Relaxed structures from a DFT study of Hf(NEt2)4 adsorbed on amorphous Si3N4 with 4.3 NH2 and 4.3 NH per nm²

They can include metastable forms and reference structures, such as a clean host or a free molecule. Learned potentials proposed many of the starting structures, and made any amorphous part.

A slab (C16H96HfN96Si62), relaxed in r2SCAN+rVV10 with the first 78 atoms held:
271
Lattice="14.8504 0 0 -0.2059 15.6823 0 0 0 33" pbc="T T F"
H 13.02 4.703 5
H 5.492 12.544 5
H 11.577 2.737 5.169
H 2.224 5.796 5.18
H 4.048 10.578 5.169
H 9.546 13.637 5.18
H 4.895 0.087 5.398
H 6.408 2.757 5.417
H 12.217 7.928 5.398
H 13.73 10.598 5.417
H 0.223 4.558 5.589
H 7.545 12.399 5.589
H 4.157 3.87 5.727
H 11.479 11.711 5.727
H 0.017 7.137 5.786
H 7.34 14.978 5.786
Si 12.192 3.86 5.898
Si 4.664 11.701 5.898
H 9.923 7.277 6.009
H 2.395 15.118 6.009
H 13.265 0.943 6.179
H 5.737 8.784 6.179
N 12.342 7.451 6.282
N 4.814 15.292 6.282
H 1.965 1.413 6.474
N 8.97 2.868 6.483
N 0.587 4.529 6.536
Si 2.178 5.07 6.478
H 9.287 9.254 6.474
N 1.441 10.709 6.483
N 7.909 12.37 6.536
Si 9.501 12.911 6.478
N 3.631 4.099 6.553
H 8.647 6.42 6.608
H 5.314 6.986 6.606
N 10.953 11.94 6.553
H 1.118 14.262 6.608
H 12.636 14.827 6.606
Si 7.124 2.7 6.714
N 10.98 4.927 6.706
Si 14.446 10.541 6.714
N 3.452 12.768 6.706
N 5.484 6.014 6.828
N 12.807 13.855 6.828
Si 10.975 6.671 6.867
Si 13.918 7.426 6.882
Si 3.447 14.512 6.867
Si 6.389 15.267 6.882
N 8.33 5.551 7.019
N 0.802 13.392 7.019
N 13.073 3.293 7.276
N 5.545 11.134 7.276
N 2.119 1.667 7.433
Si 9.514 4.366 7.401
N 9.441 9.508 7.433
Si 1.986 12.207 7.401
N 6.909 1.189 7.522
Si 13.011 1.568 7.501
N 14.232 9.03 7.522
Si 5.483 9.409 7.501
Si 4.238 5.205 7.707
Si 11.56 13.046 7.707
Si 14.318 4.451 7.774
Si 6.811 5.541 7.783
N 2.79 6.118 7.84
Si 6.79 12.292 7.774
Si 14.133 13.382 7.783
N 10.112 13.959 7.84
Si 9.845 1.893 7.914
N 6.641 3.792 7.904
Si 2.317 9.735 7.914
N 13.963 11.633 7.904
N 11.346 1.037 7.985
N 3.818 8.878 7.985
N 14.023 6.166 8.137
N 6.495 14.007 8.137
N 10.729 7.092 8.543
N 3.201 14.934 8.543
Si 3.139 1.026 8.628
N 14.388 1.171 8.56
Si 0.963 2.195 8.616
Si 10.46 8.867 8.629
N 6.861 9.009 8.558
Si 8.285 10.036 8.616
N 9.862 3.39 8.788
Si 2.901 7.545 8.836
N 2.331 11.233 8.788
Si 10.226 15.386 8.839
N 9.029 0.709 8.892
N 1.499 8.553 8.894
N 4.624 1.683 8.998
Si 5.542 3.095 9.039
N 0.449 3.793 8.996
N 11.944 9.524 8.998
Si 12.862 10.937 9.036
N 7.77 11.632 8.998
Si 7.382 1.083 9.216
Si 14.702 8.925 9.216
N 4.676 4.533 9.342
N 6.418 6.386 9.314
N 12 12.376 9.343
N 13.739 14.231 9.313
N 2.149 1.869 9.807
Si 13.797 6.342 9.822
N 9.472 9.709 9.809
Si 6.274 14.184 9.824
Si 14.514 0.034 9.896
Si 6.987 7.873 9.892
N 6.788 2.481 10.094
Si 11.021 6.261 10.101
N 14.099 10.319 10.098
Si 3.499 14.103 10.101
N 6.359 0.111 10.254
N 12.507 5.326 10.271
N 13.678 7.95 10.253
N 4.984 13.167 10.274
Si 10.185 3.417 10.45
Si 5.718 5.369 10.508
N 3.519 7.367 10.452
Si 2.659 11.263 10.45
Si 13.047 13.211 10.508
N 10.844 15.21 10.46
Si 4.929 1.015 10.615
Si 0.706 4.345 10.618
N 0.395 5.98 10.59
N 8.43 7.308 10.605
Si 12.252 8.858 10.615
Si 8.027 12.181 10.623
N 7.72 13.816 10.591
N 0.899 15.152 10.612
N 11.711 2.665 10.839
N 9.953 5.095 10.758
N 4.186 10.504 10.82
N 2.431 12.94 10.757
N 11.075 7.675 11.142
N 3.548 15.516 11.141
N 2.309 4.332 11.239
N 9.631 12.168 11.248
N 13.693 0.751 11.267
Si 11.942 0.948 11.276
Si 2.692 2.666 11.261
N 6.162 8.587 11.26
Si 4.413 8.789 11.261
Si 10.012 10.502 11.266
Si 12.738 3.987 11.401
N 7.16 4.75 11.368
Si 8.513 5.782 11.416
Si 5.209 11.822 11.399
N 14.493 12.592 11.36
Si 0.993 13.624 11.419
N 9.084 2.653 11.516
Si 7.445 3.067 11.539
Si 3.105 5.925 11.54
H 0.52 6.469 11.469
N 1.562 10.519 11.53
Si -0.084 10.905 11.541
Si 10.431 13.762 11.543
H 7.863 14.305 11.468
N 4.341 2.339 11.583
N 14.401 3.473 11.581
N 11.661 10.17 11.599
N 6.872 11.305 11.586
Si 2.143 0.12 11.836
Si 9.46 7.954 11.839
N 4.755 5.664 11.897
N 12.083 13.495 11.9
Si 14.696 1.889 12.224
H 9.495 2.065 12.232
Si 7.163 9.719 12.225
H 1.957 9.861 12.193
N 1.62 1.705 12.315
N 8.938 9.538 12.315
H 4.799 2.6 12.45
H 12.133 10.527 12.422
H 5.085 5.184 12.721
H 12.423 13.005 12.717
N 9.453 14.329 12.826
N 11.345 0.915 12.913
N 2.153 6.47 12.851
N 8.978 6.636 12.869
N 3.789 8.772 12.881
N 1.469 14.483 12.874
N 6.747 2.501 13.029
N 12.308 4.585 12.962
H 13.839 9.321 13.046
N 14.08 10.306 13.02
N 4.774 12.396 12.964
H 11.374 4.958 13.063
H 3.845 12.773 13.088
H 6.84 1.511 13.227
H 2.122 7.429 13.157
H 9.518 15.269 13.185
H 11.609 0.069 13.408
H 11.761 1.686 13.428
H 1.565 5.834 13.362
H 4.011 7.938 13.413
H 4.163 9.561 13.398
H 8.955 13.68 13.413
H 9.524 6.262 13.63
H 2.046 14.1 13.609
H 12.553 3.997 13.747
N 14.045 1.845 13.829
H 7.052 3.018 13.843
N 6.519 9.644 13.833
H 14.688 10.469 13.822
H 5.049 11.823 13.751
H 13.42 7.425 14.137
H 6.342 8.697 14.147
H 13.918 0.905 14.185
H 11.079 10.584 14.412
H 14.633 2.342 14.489
H 7.132 10.08 14.512
H 2.092 11.41 14.51
H 9.558 11.46 14.523
H 10.741 8.368 14.565
H 11.34 13.107 14.581
H 14.016 13.976 14.608
H 11.403 6.746 14.777
H 0.019 8.205 14.764
H 0.694 12.43 14.781
C 13.946 7.701 15.067
H 2.311 8.682 15.148
C 10.472 11.213 15.067
H 0.073 5.775 15.158
H 12.614 14.891 15.186
C 10.962 7.596 15.304
C 1.452 11.835 15.302
C 11.236 12.459 15.463
C 13.534 14.389 15.498
H 3.467 9.923 15.624
H 2.73 13.571 15.587
C 14.311 6.412 15.8
H 10.019 7.272 15.75
N 13.167 8.648 15.853
H 10.197 10.619 15.942
H 14.2 15.146 15.922
C 2.734 9.209 16.005
N 0.767 10.776 16.028
N 12.527 12.142 16.031
H 13.425 5.835 16.07
C 2.298 12.758 16.176
H 10.644 13.047 16.188
C 11.912 8.118 16.373
Hf 13.648 10.51 16.535
C 13.225 13.316 16.54
H 3.267 8.489 16.629
H 3.128 12.223 16.642
H 0.022 6.626 16.713
C 1.641 9.9 16.809
H 11.413 8.918 16.939
H 14.179 12.99 16.993
H 1.695 13.202 16.973
H 12.095 7.321 17.112
H 1.014 9.126 17.272
H 12.654 13.781 17.362
H 2.097 10.443 17.651
H 14.059 8.3 18.439
N 13.538 10.301 18.571
H 12.867 12.236 18.91
C 13.877 9.041 19.223
C 13.257 11.394 19.49
H 11.836 8.443 19.629
H 0.43 12.154 19.614
H -0.03 9.122 19.787
C 12.793 8.496 20.151
H 12.45 11.123 20.185
C 14.471 11.864 20.289
H 13.059 7.492 20.488
H -0.001 11.08 20.947
H 14.215 12.723 20.913
H 12.662 9.115 21.039

A slab (C16H96HfN96Si62), relaxed in r2SCAN+rVV10 with the first 78 atoms held:
271
Lattice="14.8504 0 0 -0.2059 15.6823 0 0 0 33" pbc="T T F"
H 13.02 4.703 5
H 5.492 12.544 5
H 11.577 2.737 5.169
H 2.224 5.796 5.18
H 4.048 10.578 5.169
H 9.546 13.637 5.18
H 4.895 0.087 5.398
H 6.408 2.757 5.417
H 12.217 7.928 5.398
H 13.73 10.598 5.417
H 0.223 4.558 5.589
H 7.545 12.399 5.589
H 4.157 3.87 5.727
H 11.479 11.711 5.727
H 0.017 7.137 5.786
H 7.34 14.978 5.786
Si 12.192 3.86 5.898
Si 4.664 11.701 5.898
H 9.923 7.277 6.009
H 2.395 15.118 6.009
H 13.265 0.943 6.179
H 5.737 8.784 6.179
N 12.342 7.451 6.282
N 4.814 15.292 6.282
H 1.965 1.413 6.474
N 8.97 2.868 6.483
N 0.587 4.529 6.536
Si 2.178 5.07 6.478
H 9.287 9.254 6.474
N 1.441 10.709 6.483
N 7.909 12.37 6.536
Si 9.501 12.911 6.478
N 3.631 4.099 6.553
H 8.647 6.42 6.608
H 5.314 6.986 6.606
N 10.953 11.94 6.553
H 1.118 14.262 6.608
H 12.636 14.827 6.606
Si 7.124 2.7 6.714
N 10.98 4.927 6.706
Si 14.446 10.541 6.714
N 3.452 12.768 6.706
N 5.484 6.014 6.828
N 12.807 13.855 6.828
Si 10.975 6.671 6.867
Si 13.918 7.426 6.882
Si 3.447 14.512 6.867
Si 6.389 15.267 6.882
N 8.33 5.551 7.019
N 0.802 13.392 7.019
N 13.073 3.293 7.276
N 5.545 11.134 7.276
N 2.119 1.667 7.433
Si 9.514 4.366 7.401
N 9.441 9.508 7.433
Si 1.986 12.207 7.401
N 6.909 1.189 7.522
Si 13.011 1.568 7.501
N 14.232 9.03 7.522
Si 5.483 9.409 7.501
Si 4.238 5.205 7.707
Si 11.56 13.046 7.707
Si 14.318 4.451 7.774
Si 6.811 5.541 7.783
N 2.79 6.118 7.84
Si 6.79 12.292 7.774
Si 14.133 13.382 7.783
N 10.112 13.959 7.84
Si 9.845 1.893 7.914
N 6.641 3.792 7.904
Si 2.317 9.735 7.914
N 13.963 11.633 7.904
N 11.346 1.037 7.985
N 3.818 8.878 7.985
N 14.023 6.166 8.137
N 6.495 14.007 8.137
N 10.729 7.092 8.543
N 3.201 14.934 8.543
Si 3.14 1.027 8.627
N 14.388 1.168 8.56
Si 0.962 2.193 8.615
Si 10.461 8.867 8.628
N 6.86 9.012 8.56
Si 8.285 10.037 8.616
N 9.857 3.389 8.791
Si 2.901 7.545 8.836
N 2.33 11.233 8.787
Si 10.224 15.387 8.839
N 9.028 0.71 8.891
N 1.5 8.551 8.891
N 4.625 1.684 8.992
Si 5.543 3.098 9.041
N 0.448 3.791 8.996
N 11.946 9.524 8.997
Si 12.864 10.936 9.039
N 7.769 11.634 9
Si 7.383 1.09 9.219
Si 14.704 8.925 9.216
N 4.677 4.537 9.342
N 6.417 6.392 9.313
N 12.002 12.376 9.343
N 13.747 14.226 9.315
N 2.147 1.865 9.807
Si 13.795 6.343 9.822
N 9.472 9.708 9.807
Si 6.273 14.186 9.823
Si 14.516 0.032 9.896
Si 6.986 7.876 9.896
N 6.787 2.488 10.102
Si 11.02 6.257 10.099
N 14.111 10.323 10.095
Si 3.498 14.102 10.102
N 6.358 0.114 10.251
N 12.506 5.323 10.264
N 13.68 7.953 10.254
N 4.984 13.168 10.278
Si 2.656 11.256 10.446
Si 10.173 3.41 10.457
Si 5.718 5.376 10.508
N 3.514 7.369 10.457
Si 13.051 13.207 10.508
N 10.843 15.21 10.457
Si 4.931 1.02 10.611
Si 0.7 4.34 10.619
N 0.39 5.976 10.594
N 8.428 7.313 10.614
Si 12.249 8.855 10.614
Si 8.026 12.186 10.623
N 7.719 13.822 10.596
N 0.901 15.15 10.617
N 11.702 2.663 10.844
N 9.952 5.092 10.76
N 4.183 10.495 10.812
N 2.431 12.934 10.761
N 11.077 7.671 11.139
N 3.551 15.517 11.14
N 2.303 4.331 11.239
N 9.633 12.171 11.237
N 13.691 0.747 11.263
Si 11.939 0.945 11.276
Si 2.688 2.666 11.258
N 6.162 8.59 11.265
Si 4.409 8.786 11.268
Si 10.014 10.506 11.261
Si 12.735 3.984 11.396
N 7.16 4.768 11.373
Si 8.52 5.788 11.422
Si 5.202 11.815 11.396
N 14.494 12.593 11.374
Si 0.996 13.625 11.425
N 9.068 2.643 11.523
Si 3.097 5.923 11.541
H 0.516 6.462 11.474
N 1.56 10.495 11.518
Si -0.079 10.909 11.541
Si 10.436 13.761 11.538
H 7.849 14.313 11.474
N 4.332 2.34 11.571
Si 7.434 3.084 11.557
N 14.397 3.463 11.579
N 11.661 10.175 11.584
N 6.869 11.314 11.589
Si 2.146 0.12 11.837
Si 9.468 7.962 11.837
N 4.747 5.662 11.894
N 12.086 13.497 11.893
Si 14.694 1.882 12.223
Si 7.165 9.726 12.227
H 1.971 9.891 12.221
N 1.619 1.704 12.315
H 9.491 2.103 12.27
N 8.941 9.546 12.316
H 4.822 2.628 12.412
H 12.124 10.448 12.445
H 5.073 5.193 12.726
H 12.418 13.031 12.724
N 11.348 0.913 12.912
N 2.15 6.464 12.857
N 9.008 6.643 12.874
N 3.801 8.764 12.9
N 9.499 14.304 12.852
N 1.475 14.483 12.878
N 6.706 2.59 13.038
N 12.327 4.594 12.954
N 14.069 10.343 13.028
N 4.726 12.351 12.963
H 11.422 5.026 13.072
H 3.772 12.665 13.074
H 2.157 7.413 13.194
H 14.148 9.352 13.224
H 9.483 15.258 13.171
H 11.579 0.059 13.41
H 6.786 1.652 13.406
H 11.771 1.677 13.432
H 1.577 5.822 13.378
H 4.05 7.925 13.413
H 4.195 9.547 13.413
H 8.922 13.671 13.377
H 5.943 15.043 13.367
H 9.571 6.262 13.621
H 2.045 14.113 13.625
H 12.578 4.024 13.75
H 5.014 11.766 13.736
N 14.052 1.819 13.833
H 6.639 3.253 13.8
N 6.518 9.66 13.833
H 14.378 10.854 13.845
H 4.249 0.479 13.916
H 13.919 0.874 14.176
H 6.639 5.608 14.16
H 6.322 8.719 14.152
H 6.827 13.777 14.186
C 6.521 14.823 14.269
H 7.412 15.456 14.296
H 14.641 2.306 14.499
H 7.129 10.096 14.513
H 4.134 2.064 14.636
H 9.431 1.445 14.719
C 4.203 0.999 14.885
H 2.056 0.732 15.006
H 10.713 3.552 15.041
H 8.415 2.819 15.051
C 6.55 6.098 15.132
H 7.22 6.958 15.102
H 5.524 6.458 15.249
C 9.148 2.145 15.52
C 5.698 15.06 15.527
C 2.939 0.582 15.631
N 5.426 0.755 15.64
H 4.254 4.579 15.62
H 4.852 14.358 15.555
H 10.347 15.449 15.754
C 10.373 2.971 15.902
H 2.77 15.21 15.918
H 7.992 4.865 16.135
H 8.886 14.512 16.066
H 11.205 2.337 16.219
C 6.947 5.164 16.269
N 6.148 3.955 16.36
H 6.314 14.818 16.405
H 2.827 1.165 16.549
C 4.713 4.168 16.534
C 9.687 15.081 16.543
N 8.493 1.467 16.631
H 4.237 3.179 16.659
H 10.141 3.659 16.718
Hf 6.536 1.995 16.811
H 6.917 5.729 17.215
H 10.268 14.4 17.169
C 9.323 0.542 17.379
H 4.68 6.051 17.629
C 4.327 5.025 17.735
H 3.241 5.057 17.845
H 10.156 1.071 17.869
H 8.71 0.13 18.188
H 4.578 15.601 18.169
N 5.966 1.535 18.729
H 4.753 4.609 18.651
H 3.234 1.788 18.853
H 7.332 3.931 18.857
C 4.976 0.519 19.062
H 8.459 2.614 19.217
C 3.648 1.076 19.572
C 7.605 3.175 19.601
H 2.923 0.271 19.711
H 5.184 15.518 19.823
C 6.432 2.256 19.903
H 5.625 2.854 20.354
H 3.76 1.589 20.527
H 7.919 3.705 20.502
H 6.735 1.53 20.676

A slab (C16H96HfN96Si62), relaxed in r2SCAN+rVV10 with the first 78 atoms held:
271
Lattice="14.8504 0 0 -0.2059 15.6823 0 0 0 33" pbc="T T F"
H 13.02 4.703 5
H 5.492 12.544 5
H 11.577 2.737 5.169
H 2.224 5.796 5.18
H 4.048 10.578 5.169
H 9.546 13.637 5.18
H 4.895 0.087 5.398
H 6.408 2.757 5.417
H 12.217 7.928 5.398
H 13.73 10.598 5.417
H 0.223 4.558 5.589
H 7.545 12.399 5.589
H 4.157 3.87 5.727
H 11.479 11.711 5.727
H 0.017 7.137 5.786
H 7.34 14.978 5.786
Si 12.192 3.86 5.898
Si 4.664 11.701 5.898
H 9.923 7.277 6.009
H 2.395 15.118 6.009
H 13.265 0.943 6.179
H 5.737 8.784 6.179
N 12.342 7.451 6.282
N 4.814 15.292 6.282
H 1.965 1.413 6.474
N 8.97 2.868 6.483
N 0.587 4.529 6.536
Si 2.178 5.07 6.478
H 9.287 9.254 6.474
N 1.441 10.709 6.483
N 7.909 12.37 6.536
Si 9.501 12.911 6.478
N 3.631 4.099 6.553
H 8.647 6.42 6.608
H 5.314 6.986 6.606
N 10.953 11.94 6.553
H 1.118 14.262 6.608
H 12.636 14.827 6.606
Si 7.124 2.7 6.714
N 10.98 4.927 6.706
Si 14.446 10.541 6.714
N 3.452 12.768 6.706
N 5.484 6.014 6.828
N 12.807 13.855 6.828
Si 10.975 6.671 6.867
Si 13.918 7.426 6.882
Si 3.447 14.512 6.867
Si 6.389 15.267 6.882
N 8.33 5.551 7.019
N 0.802 13.392 7.019
N 13.073 3.293 7.276
N 5.545 11.134 7.276
N 2.119 1.667 7.433
Si 9.514 4.366 7.401
N 9.441 9.508 7.433
Si 1.986 12.207 7.401
N 6.909 1.189 7.522
Si 13.011 1.568 7.501
N 14.232 9.03 7.522
Si 5.483 9.409 7.501
Si 4.238 5.205 7.707
Si 11.56 13.046 7.707
Si 14.318 4.451 7.774
Si 6.811 5.541 7.783
N 2.79 6.118 7.84
Si 6.79 12.292 7.774
Si 14.133 13.382 7.783
N 10.112 13.959 7.84
Si 9.845 1.893 7.914
N 6.641 3.792 7.904
Si 2.317 9.735 7.914
N 13.963 11.633 7.904
N 11.346 1.037 7.985
N 3.818 8.878 7.985
N 14.023 6.166 8.137
N 6.495 14.007 8.137
N 10.729 7.092 8.543
N 3.201 14.934 8.543
Si 3.14 1.027 8.629
N 14.39 1.166 8.557
Si 0.963 2.193 8.616
Si 10.463 8.868 8.627
N 6.863 9.013 8.556
Si 8.287 10.039 8.615
N 9.858 3.392 8.788
Si 2.901 7.544 8.836
N 2.326 11.233 8.786
Si 10.224 15.388 8.835
N 9.027 0.71 8.889
N 1.501 8.552 8.893
N 4.624 1.685 9.002
Si 5.543 3.097 9.042
N 0.447 3.79 8.998
N 11.949 9.524 8.995
Si 12.864 10.938 9.039
N 7.766 11.632 9.002
Si 7.381 1.085 9.219
Si 14.705 8.927 9.216
N 4.679 4.537 9.342
N 6.416 6.395 9.308
N 12 12.376 9.343
N 13.748 14.224 9.316
N 2.148 1.866 9.809
Si 13.803 6.344 9.823
N 9.476 9.715 9.805
Si 6.27 14.182 9.826
Si 14.519 0.03 9.895
Si 6.988 7.878 9.889
N 6.785 2.482 10.104
Si 11.028 6.261 10.101
N 14.109 10.325 10.098
Si 3.493 14.1 10.105
N 6.357 0.11 10.251
N 12.513 5.328 10.273
N 13.684 7.954 10.254
N 4.98 13.164 10.284
Si 10.185 3.419 10.448
Si 2.65 11.254 10.446
N 10.844 15.217 10.449
Si 5.721 5.378 10.504
N 3.518 7.363 10.455
Si 13.044 13.212 10.51
Si 4.931 1.014 10.62
Si 0.706 4.339 10.621
N 0.399 5.975 10.591
N 8.432 7.319 10.605
Si 12.253 8.858 10.613
Si 8.022 12.182 10.628
N 7.711 13.814 10.596
N 0.9 15.148 10.622
N 11.714 2.668 10.823
N 9.959 5.098 10.759
N 4.178 10.488 10.8
N 2.426 12.932 10.762
N 11.079 7.676 11.139
N 3.548 15.513 11.142
N 2.31 4.326 11.24
N 9.628 12.177 11.246
N 13.694 0.75 11.259
Si 11.945 0.952 11.26
Si 2.693 2.66 11.265
N 6.16 8.587 11.256
Si 4.409 8.781 11.261
Si 10.017 10.513 11.258
Si 12.74 3.984 11.399
N 7.171 4.77 11.351
Si 8.523 5.794 11.414
Si 5.197 11.801 11.388
N 14.484 12.595 11.385
Si 0.992 13.623 11.432
N 9.083 2.654 11.514
Si 7.449 3.09 11.541
Si 3.105 5.918 11.541
H 0.533 6.462 11.471
N 1.556 10.498 11.523
Si -0.084 10.911 11.546
Si 10.422 13.775 11.535
H 7.869 14.302 11.473
N 4.339 2.329 11.595
N 14.402 3.465 11.586
N 11.663 10.179 11.582
N 6.864 11.304 11.593
Si 2.147 0.115 11.845
Si 9.469 7.966 11.832
N 4.758 5.661 11.897
N 12.073 13.512 11.889
Si 14.697 1.879 12.226
H 9.499 2.086 12.244
Si 7.169 9.714 12.222
H 1.965 9.885 12.22
N 1.622 1.701 12.318
N 8.945 9.551 12.311
H 4.82 2.634 12.435
H 12.132 10.46 12.437
H 5.089 5.172 12.715
H 12.401 13.05 12.723
N 2.146 6.469 12.844
N 9.441 14.384 12.791
N 11.354 0.937 12.896
N 8.996 6.65 12.871
N 3.804 8.766 12.895
N 1.474 14.479 12.885
N 12.31 4.564 12.963
N 14.065 10.343 13.034
N 4.713 12.298 12.97
N 6.746 2.612 13.053
H 11.389 4.961 13.084
H 3.75 12.581 13.086
H 9.543 15.346 13.083
H 2.168 7.415 13.188
H 14.135 9.351 13.229
H 6.858 1.651 13.349
H 11.614 0.099 13.406
H 11.766 1.716 13.402
H 1.606 5.821 13.393
H 4.05 7.928 13.411
H 4.196 9.549 13.408
H 9.023 13.799 13.499
H 7.07 15.307 13.467
H 9.56 6.272 13.618
H 2.052 14.103 13.623
H 5.006 11.688 13.723
N 14.059 1.798 13.837
H 7.006 3.219 13.821
H 12.577 3.994 13.754
N 6.547 9.594 13.837
H 14.376 10.851 13.853
H 5.823 14.148 13.898
H 6.356 8.635 14.104
H 11.758 11.733 14.129
H 5.738 0.169 14.19
H 13.922 0.845 14.155
H 10.013 11.803 14.249
C 6.304 15.076 14.213
H 7.164 12.413 14.443
H 14.669 2.252 14.507
H 10.864 9.489 14.534
H 7.197 9.972 14.515
H 13.437 13.235 14.508
C 10.922 11.633 14.837
H 10.146 0.168 15.247
H 9.888 2.573 15.192
H 12.81 14.663 15.339
C 10.906 10.199 15.363
C 7.348 12.557 15.519
C 13.274 13.685 15.49
C 6.907 14.978 15.611
H 11.661 0.906 15.711
H 8.147 11.835 15.773
N 7.863 13.897 15.792
H 7.625 0.231 15.862
N 11.024 12.644 15.878
H 14.258 13.838 15.941
H 10.032 10.034 15.998
H 11.797 9.98 15.957
H 5.25 12.806 16.025
C 10.629 0.737 16.059
H 5.819 11.142 16.115
C 9.93 2.09 16.172
C 6.098 12.18 16.308
H 6.081 14.89 16.336
C 12.381 12.828 16.385
H 8.912 1.973 16.551
H 12.86 11.853 16.562
Hf 9.613 13.765 16.839
H 10.465 2.757 16.851
N 10.389 15.6 17.261
H 6.272 12.299 17.38
H 12.328 13.306 17.374
H 12.822 1.642 17.507
H 13.053 15.669 17.938
H 8.748 10.19 18.028
C 12.685 0.86 18.256
H 10.904 11.473 18.327
C 11.211 0.501 18.437
H 7.181 14.522 18.355
N 9.328 12.799 18.627
H 10.665 1.401 18.762
C 9.228 10.32 19.002
C 10.063 11.6 19.013
H 13.106 1.227 19.195
H 9.858 9.449 19.191
C 7.674 14.505 19.331
H 8.421 15.302 19.347
H 10.91 15.459 19.251
H 7.509 12.392 19.638
C 8.307 13.15 19.602
H 8.446 10.336 19.762
H 10.491 11.737 20.02
H 6.918 14.732 20.085
H 8.758 13.158 20.608
